Relaxed point defects in Pm6CuS5 (C2/m)

Each is one defect in a periodic cell, named by the atoms that it adds and removes. Nearby atoms may have rearranged, and its site needn't be the most stable one. Unless it was free, the lattice is the bulk crystal's, which may come from another functional.

One S vacancy (Cu4Pm24S19), relaxed in r2SCAN:
47
Lattice="-5.8554 6.0813 6.6202 -5.8554 -6.0813 6.6202 25.747 0 -13.249" pbc="T T T"
Pm 23.409 0.014 -11.599
S 21.076 -0.001 -9.947
Pm 18.733 0.003 -8.291
Cu 16.41 -0.023 -6.632
Pm 17.545 -2.037 -4.977
Pm 14.047 0 -4.977
Pm 17.554 2.015 -4.985
S 11.709 -4.035 -3.305
S 15.228 -2.059 -3.321
S 11.71 0.016 -3.315
S 15.208 2.047 -3.329
S 11.698 4.036 -3.322
Pm 9.365 -4.045 -1.651
Pm 5.855 -2.029 -1.662
Pm 12.878 -2.029 -1.652
Pm 9.362 -0.003 -1.662
Pm 5.85 2.024 -1.652
Pm 12.859 2.03 -1.67
Pm 9.366 4.051 -1.655
S 7.018 -4.064 -0.004
S 3.503 -2.016 -0.005
S 10.533 -2.016 -0.003
Cu 7.018 -0.001 -0.004
S 3.512 2.021 0.002
S 10.524 2.021 -0.011
S 7.018 4.058 -0.004
Pm 4.672 -4.045 1.642
Pm 1.158 -2.029 1.644
Pm 8.187 2.024 1.644
Pm 4.67 4.051 1.647
Pm 8.182 -2.029 1.653
Pm 4.674 -0.003 1.654
Pm 1.178 2.03 1.661
S 2.327 -4.035 3.296
S -1.192 -2.059 3.313
S 2.326 0.016 3.306
S -1.172 2.047 3.321
S 2.339 4.036 3.314
Pm -3.509 -2.037 4.968
Pm -0.011 0 4.968
Pm -3.518 2.015 4.976
Cu -5.855 -6.047 6.62
Cu -2.374 -0.023 6.624
S -5.855 2.023 6.62
Pm -4.696 0.003 8.283
S -7.04 -0.001 9.938
Pm -9.372 0.014 11.59
